Relaxed structures: Fd-3m MgRh2O4(100) on C2/c Li3TaO4(001)

1 cell of MgRh2O4(100) on 1 of Li3TaO4(001), with [01-1] along [1-10]; the film is strained by −0.8% and −1.1% in the plane and +1.1% along its normal. The learned potential PET-MAD placed the film on the substrate, for up to three pairs of terminations. DFT then relaxed up to 6 Å on each side of the interface, with the rest of the substrate held and the rest of the film rigid, and the same atoms of each slab alone.

The interface (30 Li, 11 Mg, 84 O, 22 Rh and 10 Ta atoms), relaxed in r2SCAN+rVV10:
157
Lattice="5.9714 0 0 -0.0198 5.9714 0 0 0 60.48" pbc="T T F"
O 0.967 1.978 7.844
O 3.631 5.465 7.769
Li 5.227 0.831 7.974
Li 2.076 3.593 8.063
Li 5.08 4.143 8.074
O 0.797 5.197 8.207
Ta 2.146 0.547 8.264
O 3.642 2.212 8.284
O 2.333 0.769 10.147
Li 0.748 2.277 10.096
O 5.16 3.726 10.143
Ta 3.948 2.307 10.18
Li 0.451 5.229 10.218
O 5.179 0.869 10.264
O 2.318 3.642 10.312
Li 3.829 5.284 10.39
Li 2.15 0.758 12.216
O 3.622 2.334 12.176
O 0.794 5.15 12.221
Li 5.468 0.767 12.268
O 0.797 2.309 12.338
Ta 2.029 3.725 12.273
Li 5.204 3.742 12.386
O 3.643 5.137 12.377
Li 3.721 2.259 14.234
O 2.324 3.819 14.238
O 5.162 0.693 14.281
Li 0.752 1.988 14.329
Ta 3.718 5.433 14.337
O 2.313 0.696 14.384
O 5.136 3.837 14.427
Li 0.727 5.316 14.417
O 0.669 2.297 16.34
Li 2.236 3.648 16.307
O 3.798 5.127 16.297
Li 2.231 1.005 16.395
O 3.792 2.3 16.444
Ta 5.217 3.532 16.387
Li 5.233 0.734 16.491
O 0.639 5.145 16.486
Li 3.733 5.22 18.349
O 2.183 0.684 18.396
Li 3.472 2.25 18.445
O 5.298 3.829 18.353
O 5.327 0.669 18.542
Li 0.829 2.236 18.533
O 2.175 3.807 18.499
Ta 0.935 5.227 18.452
Li 5.127 3.74 20.423
O 0.63 5.307 20.413
Ta 5.021 0.749 20.503
O 3.781 2.169 20.456
Li 2.484 3.726 20.511
Li 2.223 0.756 20.606
O 0.658 2.147 20.602
O 3.774 5.292 20.559
O 5.316 0.831 22.468
O 2.161 3.679 22.522
Li 0.724 5.248 22.485
Ta 0.74 2.443 22.562
O 5.29 3.678 22.619
Li 3.735 4.987 22.572
O 2.159 0.866 22.669
Li 3.726 2.318 22.657
O 0.807 2.15 24.53
Ta 2.223 0.552 24.646
Li 5.219 0.681 24.583
Li 2.225 3.743 24.638
Li 5.227 4.006 24.637
O 3.641 5.296 24.587
O 0.802 5.279 24.68
O 3.652 2.166 24.751
Li 0.706 2.317 26.495
O 2.289 0.857 26.569
O 5.135 3.697 26.632
Ta 3.742 2.45 26.704
Li 3.803 5.275 26.657
O 2.292 3.647 26.829
O 5.115 0.842 26.856
Li 0.773 5.056 26.866
O 3.767 2.075 28.705
Rh 5.209 0.782 28.837
O 0.691 5.614 28.989
Mg 2.325 2.362 29.873
O 5.346 0.794 30.886
Rh 0.826 5.349 30.86
Rh 3.89 5.399 30.898
O 2.333 0.778 31.015
O 2.329 3.973 30.964
O 5.347 4.055 30.99
Mg 5.307 2.413 32.012
O 0.935 5.309 32.944
O 3.682 5.309 32.933
Rh 2.326 0.836 33.049
Rh 2.317 3.825 33.034
O 0.943 2.323 33.16
O 3.711 2.334 33.162
Mg 5.304 5.313 34.107
O 2.323 0.933 35.096
O 2.316 3.725 35.097
Rh 0.828 2.329 35.199
Rh 3.813 2.329 35.202
O 5.311 0.933 35.304
O 5.302 3.723 35.304
Mg 2.309 5.316 36.278
O 0.731 2.333 37.251
O 3.911 2.317 37.253
Rh 5.311 0.833 37.356
Rh 5.3 3.818 37.356
O 0.719 5.318 37.46
O 3.901 5.304 37.458
Mg 2.32 2.327 38.434
O 5.311 0.739 39.408
O 5.299 3.919 39.407
Rh 0.817 5.315 39.512
Rh 3.804 5.315 39.509
O 2.326 0.738 39.615
O 2.315 3.919 39.614
Mg 5.305 2.33 40.588
O 0.916 5.303 41.563
O 3.707 5.319 41.561
Rh 2.324 0.832 41.666
Rh 2.315 3.819 41.666
O 0.925 2.319 41.769
O 3.714 2.333 41.77
Mg 5.296 5.313 42.745
O 2.323 0.933 43.717
O 2.316 3.725 43.718
Rh 0.828 2.329 43.819
Rh 3.813 2.329 43.822
O 5.311 0.933 43.925
O 5.302 3.723 43.925
Mg 2.309 5.316 44.898
O 0.731 2.333 45.872
O 3.911 2.317 45.874
Rh 5.311 0.833 45.977
Rh 5.3 3.818 45.977
O 0.719 5.318 46.081
O 3.901 5.304 46.079
Mg 2.319 2.314 47.062
O 5.318 0.722 48.02
O 5.301 3.911 48.019
Rh 0.823 5.308 48.142
Rh 3.812 5.309 48.123
O 2.33 0.714 48.206
O 2.312 3.942 48.209
Mg 5.425 2.316 49.171
O 1.041 2.302 50.247
O 0.992 5.271 50.233
O 3.77 5.292 50.16
Rh 2.387 0.834 50.307
O 3.774 2.325 50.304
Rh 2.391 3.756 50.272
Mg 5.334 5.187 51.322
O 2.708 1.127 52.182
Rh 3.754 2.647 52.288
O 4.877 4.007 52.742

The strained slab of Fd-3m MgRh2O4(100) alone (11 Mg, 44 O and 22 Rh atoms), relaxed in r2SCAN+rVV10:
77
Lattice="5.9714 0 0 -0.0198 5.9714 0 0 0 38.4" pbc="T T F"
O 3.703 1.915 7.093
Rh 5.105 0.79 7.443
O 0.615 5.665 7.599
Mg 2.518 2.432 8.483
O 5.319 0.877 9.425
Rh 0.821 5.423 9.466
Rh 3.87 5.456 9.514
O 2.333 0.862 9.625
O 2.327 4.045 9.57
O 5.328 4.103 9.573
Mg 5.33 2.487 10.617
O 3.682 5.361 11.538
Rh 2.319 3.874 11.646
O 0.936 5.357 11.569
Rh 2.327 0.887 11.659
O 0.947 2.37 11.772
O 3.722 2.38 11.764
Mg 5.305 5.353 12.721
O 2.324 0.973 13.706
O 2.316 3.765 13.707
Rh 0.829 2.369 13.808
Rh 3.813 2.369 13.812
O 5.311 0.973 13.914
O 5.302 3.763 13.914
Mg 2.309 5.355 14.887
O 0.731 2.373 15.861
O 3.912 2.357 15.863
Rh 5.312 0.873 15.966
Rh 5.3 3.857 15.966
O 3.901 5.344 16.068
O 0.719 5.358 16.07
Mg 2.321 2.367 17.044
O 5.312 0.779 18.017
O 5.3 3.959 18.016
Rh 0.818 5.354 18.122
Rh 3.805 5.354 18.119
O 2.326 0.777 18.225
O 2.316 3.959 18.224
Mg 5.305 2.37 19.198
O 0.916 5.343 20.173
O 3.707 5.359 20.171
Rh 2.324 0.872 20.276
Rh 2.316 3.859 20.276
O 0.925 2.358 20.378
O 3.715 2.372 20.38
Mg 5.296 5.353 21.355
O 2.324 0.973 22.327
O 2.316 3.765 22.328
Rh 0.829 2.369 22.429
Rh 3.813 2.369 22.432
O 5.311 0.973 22.535
O 5.302 3.763 22.535
Mg 2.309 5.355 23.508
O 0.731 2.373 24.482
O 3.912 2.357 24.484
Rh 5.312 0.873 24.587
Rh 5.3 3.857 24.587
O 3.901 5.344 24.689
O 0.719 5.358 24.691
Mg 2.32 2.354 25.672
O 5.319 0.762 26.63
O 5.302 3.951 26.628
Rh 3.813 5.348 26.733
O 2.331 0.754 26.816
O 2.312 3.982 26.819
Rh 0.824 5.347 26.752
Mg 5.426 2.356 27.781
O 0.992 5.311 28.843
O 3.77 5.332 28.77
Rh 2.387 0.873 28.917
O 1.041 2.341 28.857
O 3.775 2.365 28.914
Rh 2.392 3.796 28.882
Mg 5.335 5.226 29.932
O 2.709 1.167 30.792
Rh 3.754 2.687 30.898
O 4.878 4.047 31.352

The interface (30 Li, 11 Mg, 84 O, 22 Rh and 10 Ta atoms), relaxed in r2SCAN+rVV10:
157
Lattice="5.9714 0 0 -0.0198 5.9714 0 0 0 60.48" pbc="T T F"
O 0.967 1.978 7.83
O 3.631 5.465 7.755
Li 5.227 0.831 7.96
Li 2.076 3.593 8.05
Li 5.08 4.143 8.06
O 0.797 5.197 8.193
Ta 2.146 0.547 8.25
O 3.642 2.212 8.27
O 2.333 0.769 10.134
Li 0.748 2.277 10.082
O 5.16 3.726 10.129
Ta 3.948 2.307 10.167
Li 0.451 5.229 10.204
O 5.179 0.869 10.251
O 2.318 3.642 10.298
Li 3.829 5.284 10.377
Li 2.15 0.758 12.203
O 3.622 2.334 12.162
O 0.794 5.15 12.207
Li 5.468 0.767 12.254
O 0.797 2.309 12.324
Ta 2.029 3.725 12.259
Li 5.204 3.742 12.373
O 3.643 5.137 12.363
Li 3.721 2.259 14.22
O 2.324 3.819 14.224
O 5.162 0.693 14.267
Li 0.752 1.988 14.315
Ta 3.718 5.433 14.323
O 2.313 0.696 14.37
O 5.136 3.837 14.413
Li 0.727 5.316 14.404
O 0.669 2.297 16.327
Li 2.236 3.648 16.294
O 3.798 5.127 16.284
Li 2.231 1.005 16.382
O 3.792 2.3 16.43
Ta 5.217 3.532 16.374
Li 5.233 0.734 16.477
O 0.639 5.145 16.473
O 5.298 3.829 18.34
Li 3.733 5.22 18.335
O 2.183 0.684 18.383
Li 3.472 2.25 18.431
Ta 0.935 5.227 18.439
O 5.327 0.669 18.529
Li 0.829 2.236 18.519
O 2.175 3.807 18.486
O 3.781 2.169 20.442
Li 5.127 3.74 20.409
O 0.63 5.307 20.399
Ta 5.021 0.749 20.489
Li 2.484 3.726 20.497
O 3.774 5.292 20.545
Li 2.223 0.756 20.593
O 0.658 2.147 20.588
O 5.316 0.828 22.454
Ta 0.747 2.442 22.548
O 2.165 3.676 22.502
Li 0.717 5.242 22.463
O 2.156 0.856 22.65
Li 3.725 2.316 22.641
O 5.292 3.673 22.604
Li 3.727 4.976 22.553
Li 5.217 0.652 24.514
O 0.821 2.146 24.514
Ta 2.213 0.534 24.627
Li 5.215 3.978 24.619
O 3.632 5.276 24.571
O 3.648 2.152 24.723
Li 2.244 3.723 24.669
O 0.78 5.278 24.664
O 2.303 0.852 26.547
Li 0.777 2.314 26.483
O 5.159 3.646 26.597
Ta 3.922 2.235 26.678
Li 3.775 5.185 26.65
O 5.162 0.831 26.84
O 2.344 3.664 26.841
Li 0.49 5.223 26.858
O 3.579 2.287 28.683
Rh 2.184 3.628 28.821
O 0.692 4.735 28.993
Mg 4.971 1.934 29.896
O 1.999 3.52 30.867
Rh 0.531 4.94 30.869
Rh 3.437 4.886 30.906
O 2.004 0.265 31
O 5.013 0.335 30.977
O 5.014 3.533 31.013
Mg 2.038 1.909 32.011
O 3.652 4.974 32.946
Rh 5.033 0.489 33.043
O 0.423 4.971 32.954
Rh 5.025 3.475 33.052
O 0.439 1.992 33.166
O 3.637 1.98 33.166
Mg 2.028 4.978 34.111
O 5.037 0.594 35.102
O 5.029 3.386 35.101
Rh 0.552 1.99 35.204
Rh 3.54 1.99 35.207
O 2.05 0.596 35.309
O 2.041 3.386 35.309
Mg 5.023 4.975 36.283
O 0.65 1.986 37.256
O 3.441 2.002 37.258
Rh 2.053 0.501 37.361
Rh 2.041 3.486 37.361
O 0.642 4.972 37.465
O 3.432 4.986 37.463
Mg 5.032 1.992 38.44
O 2.053 0.4 39.412
O 2.041 3.58 39.413
Rh 0.544 4.976 39.517
Rh 3.528 4.976 39.514
O 5.037 0.4 39.619
O 5.026 3.582 39.62
Mg 2.048 1.989 40.593
O 0.445 4.988 41.568
O 3.626 4.972 41.566
Rh 5.037 0.5 41.671
Rh 5.029 3.487 41.671
O 0.456 2.001 41.774
O 3.638 1.987 41.776
Mg 2.037 4.978 42.75
O 5.037 0.594 43.723
O 5.029 3.386 43.722
Rh 0.552 1.99 43.824
Rh 3.54 1.99 43.828
O 2.05 0.596 43.93
O 2.041 3.386 43.93
Mg 5.023 4.975 44.904
O 0.65 1.986 45.877
O 3.441 2.002 45.879
Rh 2.053 0.501 45.982
Rh 2.041 3.486 45.982
O 0.642 4.972 46.086
O 3.432 4.986 46.084
Mg 5.025 1.976 47.075
O 2.064 0.391 48.032
O 2.043 3.579 48.015
Rh 3.541 4.964 48.112
O 5.058 3.597 48.234
Rh 0.562 4.974 48.181
O 5.084 0.381 48.253
Mg 1.831 2.006 49.187
O 3.547 4.886 50.099
O 3.571 1.978 50.155
Rh 4.871 0.46 50.329
Rh 4.947 3.406 50.279
O 0.383 4.967 50.31
O 0.289 1.914 50.361
Mg 2.178 5.207 51.466
O 3.847 0.536 52.091
Rh 3.2 2.353 52.059
O 2.355 3.765 52.758

The strained slab of Fd-3m MgRh2O4(100) alone (11 Mg, 44 O and 22 Rh atoms), relaxed in r2SCAN+rVV10:
77
Lattice="5.9714 0 0 -0.0198 5.9714 0 0 0 38.4" pbc="T T F"
O 3.667 2.427 7.084
Rh 2.262 3.552 7.428
O 0.762 4.646 7.59
Mg 4.848 1.909 8.475
O 2.049 3.463 9.411
Rh 0.557 4.889 9.456
Rh 3.479 4.856 9.503
O 2.04 0.239 9.562
O 5.041 0.295 9.561
O 5.036 3.479 9.615
Mg 2.037 1.855 10.606
O 3.665 4.951 11.527
Rh 5.048 0.467 11.636
Rh 5.041 3.454 11.649
O 0.441 4.955 11.558
O 0.449 1.971 11.761
O 3.646 1.961 11.753
Mg 2.043 4.96 12.711
O 5.05 0.576 13.697
O 5.043 3.368 13.696
Rh 0.566 1.972 13.798
Rh 3.553 1.972 13.801
O 2.064 0.578 13.904
O 2.055 3.368 13.903
Mg 5.037 4.957 14.877
O 0.664 1.968 15.85
O 3.455 1.984 15.852
Rh 2.066 0.483 15.955
Rh 2.055 3.468 15.955
O 0.656 4.954 16.059
O 3.445 4.968 16.058
Mg 5.046 1.974 17.034
O 2.067 0.382 18.006
O 2.055 3.562 18.007
Rh 0.558 4.958 18.111
Rh 3.542 4.958 18.108
O 5.051 0.382 18.214
O 5.04 3.563 18.214
Mg 2.061 1.971 19.188
O 0.459 4.97 20.163
O 3.639 4.954 20.161
Rh 5.05 0.482 20.266
Rh 5.042 3.469 20.266
O 0.47 1.983 20.368
O 3.652 1.969 20.37
Mg 2.05 4.96 21.344
O 5.05 0.576 22.317
O 5.043 3.368 22.316
Rh 0.566 1.972 22.419
Rh 3.553 1.972 22.422
O 2.064 0.578 22.525
O 2.055 3.368 22.524
Mg 5.037 4.957 23.498
O 0.664 1.968 24.471
O 3.455 1.984 24.473
Rh 2.066 0.483 24.576
Rh 2.055 3.468 24.576
O 0.656 4.954 24.68
O 3.445 4.968 24.678
Mg 5.038 1.957 25.669
O 2.078 0.373 26.626
O 2.057 3.561 26.609
Rh 3.555 4.946 26.706
O 5.098 0.363 26.848
O 5.071 3.579 26.829
Rh 0.576 4.956 26.776
Mg 1.845 1.988 27.782
O 3.585 1.96 28.749
O 3.561 4.868 28.693
Rh 4.885 0.442 28.923
Rh 4.961 3.388 28.874
O 0.397 4.949 28.904
O 0.303 1.896 28.956
Mg 2.191 5.189 30.06
O 3.861 0.518 30.685
Rh 3.213 2.335 30.654
O 2.369 3.747 31.353

The interface (30 Li, 11 Mg, 84 O, 22 Rh and 10 Ta atoms), relaxed in r2SCAN+rVV10:
157
Lattice="5.9714 0 0 -0.0198 5.9714 0 0 0 60.48" pbc="T T F"
O 2.512 0.967 7.803
O 5.022 3.635 7.759
Li 0.892 2.075 7.963
Li 0.328 5.115 8.04
Li 3.65 5.215 8.01
O 5.27 0.812 8.168
Ta 3.943 2.138 8.232
O 2.321 3.66 8.246
Li 2.145 0.743 10.084
O 3.717 2.321 10.114
Ta 2.016 3.764 10.143
O 0.756 5.145 10.102
Li 5.519 0.715 10.184
O 0.841 2.291 10.238
Li 5.196 3.753 10.328
O 3.627 5.139 10.274
O 2.339 3.819 12.14
O 5.167 0.674 12.181
Li 0.757 1.998 12.227
Li 3.7 2.259 12.18
Ta 3.711 5.429 12.237
O 2.316 0.697 12.296
O 5.144 3.833 12.336
Li 0.726 5.319 12.345
O 0.669 2.297 14.243
Li 2.236 3.648 14.21
O 3.798 5.127 14.2
Li 2.231 1.005 14.298
O 3.792 2.3 14.346
Ta 5.217 3.532 14.29
Li 5.233 0.734 14.393
O 0.639 5.145 14.389
O 2.183 0.684 16.299
Li 3.472 2.25 16.347
O 5.298 3.829 16.256
Li 3.733 5.22 16.252
O 5.327 0.669 16.445
Li 0.829 2.236 16.435
O 2.175 3.807 16.402
Ta 0.935 5.227 16.355
Li 5.127 3.74 18.325
O 0.63 5.307 18.316
Ta 5.021 0.749 18.405
O 3.781 2.169 18.358
Li 2.484 3.726 18.413
Li 2.223 0.756 18.509
O 0.658 2.147 18.504
O 3.774 5.292 18.462
O 5.318 0.831 20.371
O 2.164 3.676 20.414
Li 0.723 5.242 20.367
Ta 0.74 2.444 20.47
O 5.287 3.679 20.517
Li 3.725 4.971 20.462
O 2.158 0.849 20.56
Li 3.72 2.328 20.551
Li 5.233 0.662 22.435
O 0.816 2.143 22.428
Ta 2.24 0.551 22.517
Li 5.212 3.977 22.527
O 3.642 5.284 22.48
O 3.628 2.158 22.623
Li 2.238 3.715 22.619
O 0.8 5.29 22.578
O 2.312 0.848 24.483
Li 0.767 2.261 24.511
O 5.166 3.66 24.543
O 5.174 0.803 24.636
Ta 3.947 2.216 24.605
Li 0.502 5.246 24.593
Li 3.84 5.217 24.593
O 2.321 3.65 24.697
Li 2.133 0.8 26.446
O 3.62 2.303 26.522
Li 5.262 3.786 26.631
Ta 2.229 3.925 26.649
O 0.827 5.17 26.57
Li 5.237 0.518 26.841
O 0.804 2.358 26.84
O 3.647 5.158 26.783
O 2.202 3.599 28.66
Rh 0.865 2.2 28.816
O 5.743 0.698 28.991
Mg 2.568 4.963 29.899
Rh 5.55 0.532 30.869
O 0.993 2.005 30.863
Rh 5.592 3.438 30.905
O 4.246 1.98 30.998
O 0.97 5.019 31.013
O 4.169 4.99 30.977
Mg 2.603 2.027 32.011
O 5.498 3.652 32.946
O 5.529 0.423 32.954
Rh 4.016 5.017 33.042
Rh 1.03 5.02 33.052
O 2.537 0.429 33.168
O 2.52 3.627 33.164
Mg 5.508 2.028 34.111
O 1.12 5.019 35.101
O 3.912 5.021 35.102
Rh 2.53 0.542 35.206
Rh 2.52 3.529 35.203
O 1.13 2.035 35.309
O 3.92 2.035 35.309
Mg 5.502 5.019 36.282
O 2.518 0.64 37.258
O 2.525 3.431 37.256
Rh 1.03 2.035 37.361
Rh 4.014 2.034 37.361
O 5.505 0.64 37.463
O 5.51 3.429 37.465
Mg 2.514 5.021 38.439
O 0.936 2.035 39.412
O 4.115 2.033 39.411
Rh 5.516 0.543 39.514
Rh 5.506 3.527 39.517
O 0.924 5.021 39.62
O 4.106 5.021 39.619
Mg 2.526 2.034 40.593
O 5.521 0.446 41.566
O 5.494 3.626 41.568
Rh 1.019 5.019 41.671
Rh 4.005 5.021 41.671
O 2.534 0.443 41.775
O 2.51 3.625 41.773
Mg 5.51 2.035 42.75
O 1.12 5.019 43.722
O 3.912 5.021 43.723
Rh 2.53 0.542 43.827
Rh 2.52 3.529 43.824
O 1.13 2.035 43.929
O 3.92 2.035 43.93
Mg 5.502 5.019 44.903
O 2.518 0.64 45.879
O 2.525 3.431 45.877
Rh 1.03 2.035 45.982
Rh 4.014 2.034 45.981
O 5.505 0.64 46.084
O 5.51 3.429 46.086
Mg 2.53 5.028 47.074
O 0.937 2.033 48.014
O 4.124 2.022 48.032
Rh 5.528 0.531 48.111
Rh 5.508 3.509 48.181
O 0.909 4.99 48.234
O 4.125 4.974 48.253
Mg 2.509 2.25 49.187
O 5.606 0.525 50.098
O 2.542 0.51 50.154
O 5.514 3.688 50.309
Rh 1.099 5.101 50.279
Rh 4.045 5.187 50.328
O 2.596 3.792 50.361
Mg 5.28 1.893 51.466
O 3.986 0.239 52.09
Rh 2.166 0.88 52.059
O 0.752 1.72 52.758
